Relaxed structures from a DFT study of these cases:
- an In vacancy with added H near the interface of amorphous HfO2 on amorphous In2O3
- an In vacancy near the interface of amorphous HfO2 on amorphous In2O3

They can include metastable forms and reference structures, such as a clean host or a free molecule. Learned potentials proposed many of the starting structures, and made any amorphous part.

A periodic cell (HHf40In51O158, charge -2), relaxed in HSE06:
250
Lattice="11 0 0 0 11 0 0 0 26.2338" pbc="T T T"
O 10.797 9.376 0.034
O 5.764 9.469 0.25
Hf 5.416 5.521 0.327
O 9.394 7.094 0.337
Hf 7.628 8.085 0.286
O 3.698 6.455 0.495
O 0.895 0.724 0.555
O 10.879 4.431 0.617
In 9.698 0.112 0.675
O 7.647 0.729 0.676
O 2.495 3.424 0.808
In 1.732 5.508 0.84
O 2.617 9.639 1.057
In 4.233 8.34 1.26
In 5.768 0.346 1.496
In 0.583 2.679 1.478
O 3.824 1.237 1.649
O 6.278 7.147 1.595
O 8.565 9.302 1.731
In 10.556 8.355 1.992
O 9.699 1.721 2.064
O 5.451 4.629 2.113
In 7.959 2.989 2.159
O 0.701 6.696 2.408
In 2.087 0.055 2.466
In 4.035 3.154 2.598
O 8.203 4.995 2.672
O 6.153 2.082 2.776
O 2.629 4.896 2.862
O 0.349 9.935 3.141
O 3.78 8.057 3.234
O 1.368 1.808 3.277
O 5.877 10.259 3.285
In 6.51 5.95 3.42
O 10.897 3.722 3.461
In 10.043 5.561 3.471
In 7.723 9.084 3.652
In 2.283 6.768 3.934
O 9.435 7.668 3.863
In 10.304 1.773 4.129
O 8.321 2.466 4.431
In 1.772 3.877 4.494
O 6.44 7.73 4.486
O 2.744 10.744 4.544
In 6.574 1.117 4.627
O 3.696 2.83 4.691
In 4.454 9.387 4.751
O 8.018 10.602 4.985
O 0.568 5.85 5.133
In 0.898 9.897 5.209
O 6.315 5.197 5.415
O 3.129 5.462 5.502
O 2.002 8.162 5.456
O 9.236 5.215 5.556
O 10.537 0.525 5.726
O 5.064 0.304 5.855
In 9.957 7.208 5.935
In 3.121 1.186 6.065
In 7.945 3.808 6.086
O 1.051 2.864 6.199
In 4.622 4.137 6.209
O 6.321 2.626 6.335
In 6.227 7.113 6.547
O 4.565 8.334 6.521
O 10.628 9.043 6.677
In 8.795 10.17 6.835
In 0.007 4.594 6.878
O 8.195 7.993 6.881
In 2.966 6.996 7.005
O 1.755 0.1 7.47
In 0.081 1.498 7.585
O 3.848 2.567 7.575
O 9.562 3.138 7.668
O 4.675 5.724 7.658
In 5.775 1.256 7.809
O 10.243 6.272 7.88
O 7.228 10.722 8.087
O 1.699 4.996 8.206
O 7.54 5.222 8.533
O 1.912 7.81 8.591
In 0.555 9.428 8.583
O 9.917 10.977 8.583
O 6.33 7.633 8.697
O 4.428 10.945 8.673
In 8.505 7.138 8.852
In 2.784 3.556 9.162
In 5.575 9.395 9.345
O 1.284 2.054 9.38
O 6.873 2.205 9.419
In 5.702 5.749 9.478
In 0.684 6.335 9.479
In 8.602 3.786 9.565
In 2.745 0.418 9.68
O 10.311 8.102 9.783
In 8.215 0.472 9.93
O 4.519 4.125 10.123
O 1.398 10.08 10.423
O 10.493 4.816 10.468
O 9.339 2.136 10.711
O 6.726 10.305 10.743
O 4.074 8.922 10.844
O 7.957 7.345 10.885
In 5.579 2.572 11.114
O 3.755 1.471 11.179
In 0.312 2.729 11.167
O 2.13 3.841 11.408
O 7.435 4.328 11.403
O 5.265 6.344 11.436
O 1.707 6.575 11.47
H 4.649 8.83 11.628
In 9.523 8.427 11.675
In 2.127 8.631 11.712
In 3.603 5.253 11.972
O 8.923 10.376 12.055
O 6.834 1.54 12.357
In 7.165 6.229 12.4
In 0.107 5.508 12.515
In 8.39 2.907 12.62
O 0.887 1.403 12.791
In 6.856 10.539 12.842
In 2.944 2.236 12.982
O 4.661 3.555 12.99
O 10.361 3.657 12.954
O 0.207 8.911 13.008
O 9.511 6.82 13.102
O 5.795 8.872 13.281
O 3.064 8.815 13.536
In 10.286 10.787 13.542
O 9.282 1.579 14.048
O 3.926 5.904 14.041
O 1.765 3.676 14.198
O 7.28 3.604 14.347
O 0.786 6.161 14.437
O 6.507 6.19 14.376
O 3.662 0.899 14.491
Hf 0.2 2.512 14.626
Hf 4.656 7.964 14.62
In 2.253 10.29 14.734
Hf 5.411 4.297 14.778
Hf 10.5 7.723 14.813
O 9.069 9.234 14.843
O 6.945 0.317 15.075
O 0.516 0.38 15.158
Hf 2.4 5.381 15.425
Hf 7.943 2.146 15.636
O 1.079 8.654 15.644
O 9.776 3.539 15.7
O 3.666 3.833 15.915
O 6.152 8.325 15.943
O 3.846 9.652 16.002
Hf 4.947 0.523 16.116
O 9.284 6.419 16.088
O 3.305 7.07 16.213
O 5.911 2.519 16.264
Hf 7.239 6.813 16.393
Hf 8.215 10.057 16.521
O 9.157 0.85 16.609
O 0.98 2.311 16.576
O 5.823 5.307 16.6
Hf 9.423 4.664 17.258
O 1.716 4.967 17.299
Hf 2.29 8.437 17.282
O 10.199 9.712 17.281
Hf 0.114 0.608 17.438
O 6.276 10.617 17.407
O 8.053 3.191 17.493
O 3.722 1.107 17.582
Hf 2.597 3.029 17.61
O 8.029 8.302 17.677
O 1.684 10.345 17.789
Hf 6.259 3.951 17.963
O 0.682 7.413 18.131
O 7.676 5.6 18.205
O 4.421 3.408 18.533
O 10.615 4.363 18.771
Hf 10.012 8.552 18.91
O 8.383 10.339 18.901
O 1.526 1.556 18.953
O 10.11 1.436 19.081
O 3.23 8.919 19.126
Hf 6.537 9.612 19.097
Hf 2.958 0.047 19.327
Hf 1.211 5.738 19.338
O 5.872 7.754 19.37
O 2.133 3.799 19.582
O 3.134 6.188 19.595
O 4.98 10.664 19.89
O 9.019 7.146 19.959
Hf 0.252 2.83 20.115
O 6.165 4.394 20.056
Hf 7.148 6.327 20.235
O 10.494 9.84 20.347
Hf 8.936 0.508 20.467
Hf 4.112 3.566 20.506
Hf 4.002 7.597 20.531
O 7.214 1.708 20.636
O 0.459 7.379 20.627
O 3.669 1.61 20.778
O 0.3 4.833 21.147
O 7.131 10.126 21.1
O 1.967 10.596 21.187
O 8.441 5.047 21.308
O 9.602 2.392 21.363
O 5.466 6.593 21.512
Hf 5.641 0.675 21.559
Hf 0.857 8.985 21.812
Hf 7.45 3.409 21.852
O 3.21 4.603 21.941
Hf 9.891 6.453 21.875
O 1.096 2.376 21.973
O 5.388 2.767 22.128
O 7.797 7.473 22.072
O 2.763 7.953 22.088
O 9.271 0.034 22.423
O 9.998 8.418 22.706
O 4.247 10.838 22.726
Hf 2.481 0.969 22.767
Hf 8.008 9.463 22.92
Hf 1.32 4.349 22.982
O 6.438 4.712 23.187
O 0.673 6.358 23.165
Hf 10.212 1.687 23.31
Hf 6.427 6.732 23.414
O 6.748 0.232 23.537
O 8.212 2.684 23.524
Hf 4.416 4.3 23.613
O 6.1 8.76 23.636
O 0.805 0.443 23.749
O 3.043 2.692 23.758
O 1.113 8.859 23.929
O 10.793 3.541 24.043
O 9.265 6.132 23.975
O 4.529 6.343 24.018
Hf 2.556 7.169 24.13
O 2.513 5.084 24.426
Hf 4.985 10.231 24.565
O 3.099 0.351 24.846
Hf 10.407 7.742 24.79
O 8.495 8.892 24.836
O 9.352 1.027 25.042
O 3.468 8.829 24.973
Hf 7.409 1.686 25.13
In 9.437 4.606 25.393
O 6.819 6.499 25.44
O 4.943 3.848 25.536
Hf 1.666 10.097 25.537
O 5.443 1.078 25.582
O 1.159 7.056 25.703
In 3.55 2.139 25.843
O 7.898 3.44 26.226

A periodic cell (Hf40In52O158), relaxed in r2SCAN:
250
Lattice="11 0 0 0 11 0 0 0 26.2338" pbc="T T T"
O 10.783 9.363 0.032
O 5.798 9.476 0.242
Hf 5.395 5.514 0.253
O 9.396 7.061 0.327
Hf 7.622 8.097 0.269
O 0.9 0.7 0.547
O 3.679 6.453 0.487
In 9.664 0.095 0.665
O 10.843 4.47 0.731
O 7.622 0.852 0.759
O 2.491 3.434 0.787
In 1.736 5.519 0.863
O 2.598 9.602 1.075
In 4.244 8.334 1.263
In 0.593 2.658 1.419
In 5.733 0.329 1.492
O 3.786 1.209 1.613
O 6.262 7.184 1.593
O 8.549 9.325 1.708
O 9.732 1.736 2.017
O 5.445 4.628 2.042
In 10.535 8.347 1.984
In 7.906 2.925 2.114
O 0.698 6.7 2.443
In 2.09 0.045 2.466
In 4.05 3.139 2.557
O 8.205 4.948 2.632
O 6.061 2.08 2.798
O 2.62 4.864 2.888
O 1.362 1.822 3.249
O 3.772 8.013 3.239
O 0.34 9.917 3.168
In 6.51 5.94 3.342
O 5.815 10.238 3.309
In 10.043 5.547 3.427
In 7.638 9.044 3.626
O 10.847 3.696 3.676
O 9.327 7.646 3.83
In 2.282 6.74 3.984
In 10.277 1.67 4.07
O 8.286 2.354 4.345
In 1.785 3.764 4.476
O 6.329 7.695 4.519
O 2.734 10.759 4.548
In 6.5 1.033 4.619
O 3.713 2.754 4.667
In 4.377 9.281 4.839
O 8.019 10.563 4.955
O 0.547 6.026 5.177
In 0.941 9.822 5.208
O 6.343 5.099 5.304
O 9.205 5.224 5.512
O 3.134 5.444 5.526
O 2.344 8.246 5.532
O 10.594 0.513 5.732
In 9.809 7.214 5.932
O 5.037 0.203 5.954
In 7.996 3.709 5.957
In 3.104 1.159 6.098
In 4.647 4.082 6.093
O 6.329 2.58 6.272
O 1.204 2.891 6.33
In 6.27 6.896 6.508
O 10.637 8.996 6.625
In 0.008 4.631 6.803
O 4.764 8.368 6.802
In 8.888 10.251 6.784
O 8.05 7.995 6.979
In 2.961 6.903 7.125
O 9.562 3.08 7.517
O 1.772 0.113 7.568
In 0.097 1.52 7.598
O 3.899 2.59 7.552
O 4.769 5.627 7.627
In 5.751 1.377 7.849
O 10.171 6.25 7.857
O 7.245 10.793 7.993
O 1.748 5.149 8.136
In 5.68 9.416 8.442
O 7.601 5.139 8.461
O 1.859 7.837 8.618
In 0.535 9.459 8.609
O 9.923 10.986 8.558
O 4.438 0.02 8.765
In 8.453 7.113 8.931
In 2.806 3.653 9.002
O 6.249 7.493 9.062
O 1.362 2.17 9.401
O 6.84 2.167 9.469
In 8.671 3.616 9.463
In 5.821 5.439 9.467
In 0.558 6.341 9.456
O 10.114 8.243 9.637
In 2.716 0.485 9.723
In 8.087 0.272 10.073
O 4.436 4.086 10.195
O 10.462 4.595 10.197
O 6.504 9.856 10.455
O 1.464 10.059 10.508
O 9.415 1.92 10.667
In 0.315 2.856 11.12
O 8.058 7.236 11.092
O 3.733 7.396 11.147
In 5.558 2.479 11.207
In 5.842 8.051 11.24
O 3.658 1.551 11.275
O 7.561 4.073 11.334
O 0.756 6.964 11.453
O 5.828 5.967 11.59
O 2.011 4.298 11.658
In 9.812 8.2 11.713
In 2.126 8.537 11.767
O 8.943 10.201 11.949
In 3.829 5.411 11.985
O 6.937 1.142 12.077
In 8.426 2.608 12.511
In 7.743 5.781 12.612
O 0.891 1.505 12.753
In 0.382 5.392 12.798
O 10.282 3.656 12.94
O 4.69 3.565 13.007
In 2.915 2.369 13.092
O 5.885 8.746 13.232
O 0.234 8.979 13.175
In 7.165 10.36 13.186
O 9.614 6.7 13.302
In 10.461 10.899 13.257
O 3.127 8.985 13.528
O 9.28 1.466 14.042
O 4.071 5.981 14.131
O 7.219 3.348 14.178
O 1.651 3.773 14.283
O 6.849 5.918 14.503
O 3.627 0.994 14.562
O 0.907 6.317 14.604
Hf 0.129 2.525 14.671
Hf 4.539 8.064 14.735
Hf 5.488 4.264 14.812
O 8.876 9.186 14.777
In 2.233 10.363 14.791
Hf 10.494 7.831 14.966
O 6.918 0.316 15.084
O 0.478 0.426 15.124
Hf 2.488 5.416 15.529
Hf 7.951 2.156 15.673
O 9.68 3.552 15.677
O 1.148 8.723 15.704
O 3.666 3.789 15.891
O 6.175 8.308 15.854
O 3.887 9.705 16.011
Hf 4.916 0.581 16.165
O 9.344 6.46 16.218
O 5.932 2.55 16.282
O 3.349 7.138 16.287
Hf 7.245 6.78 16.39
Hf 8.174 10.028 16.515
O 9.136 0.825 16.621
O 0.904 2.331 16.616
O 5.772 5.322 16.653
O 10.169 9.613 17.151
Hf 9.418 4.678 17.308
Hf 0.081 0.6 17.442
O 1.769 4.984 17.352
Hf 2.247 8.437 17.39
O 6.267 10.633 17.41
O 8.047 3.188 17.527
O 3.693 1.125 17.616
Hf 2.57 3.019 17.654
O 7.953 8.306 17.7
O 1.657 10.353 17.817
Hf 6.252 3.965 18.01
O 7.682 5.594 18.224
O 0.665 7.415 18.169
O 4.4 3.423 18.54
O 10.628 4.365 18.791
Hf 9.948 8.564 18.885
O 8.414 10.318 18.887
O 1.508 1.563 18.966
O 10.094 1.437 19.079
Hf 6.534 9.618 19.11
O 3.199 8.933 19.203
Hf 2.939 0.054 19.385
Hf 1.212 5.743 19.41
O 5.856 7.768 19.404
O 2.121 3.796 19.623
O 3.143 6.189 19.618
O 9.048 7.122 19.945
O 4.973 10.687 19.882
Hf 0.238 2.825 20.145
O 6.151 4.409 20.077
Hf 7.148 6.339 20.248
O 10.5 9.819 20.318
Hf 8.919 0.514 20.47
Hf 4.094 3.576 20.525
O 7.199 1.709 20.606
Hf 4.012 7.586 20.586
O 0.504 7.341 20.688
O 3.639 1.618 20.796
O 7.137 10.133 21.087
O 0.288 4.82 21.187
O 1.94 10.605 21.208
O 8.438 5.048 21.31
O 9.573 2.407 21.366
Hf 5.628 0.683 21.568
O 5.473 6.572 21.556
Hf 7.457 3.401 21.841
Hf 0.856 8.975 21.821
Hf 9.89 6.443 21.89
O 1.058 2.367 22.01
O 3.195 4.619 21.961
O 7.803 7.494 22.037
O 5.38 2.764 22.134
O 2.778 7.928 22.145
O 9.28 0.038 22.414
O 10.003 8.43 22.703
O 4.23 10.812 22.712
Hf 2.456 0.956 22.797
Hf 8.008 9.472 22.916
Hf 1.301 4.341 23.039
O 6.458 4.687 23.202
O 0.619 6.335 23.243
Hf 10.192 1.7 23.33
Hf 6.507 6.7 23.432
O 6.737 0.226 23.511
O 8.197 2.663 23.514
Hf 4.429 4.294 23.606
O 6.113 8.731 23.645
O 0.777 0.445 23.789
O 3.022 2.693 23.759
O 1.131 8.852 23.935
O 9.176 6.165 23.954
O 10.77 3.551 24.114
O 4.596 6.31 24.108
Hf 2.589 7.162 24.178
O 2.525 5.085 24.454
Hf 4.993 10.215 24.545
O 3.092 0.322 24.835
Hf 10.417 7.742 24.776
O 8.503 8.907 24.835
O 9.299 1 25.044
O 3.498 8.806 25.011
Hf 7.383 1.719 25.131
O 4.949 3.804 25.522
In 9.408 4.706 25.472
O 6.868 6.476 25.462
O 5.439 1.055 25.565
Hf 1.663 10.078 25.551
O 1.161 7.074 25.73
In 3.538 2.121 25.823
O 7.867 3.475 26.198
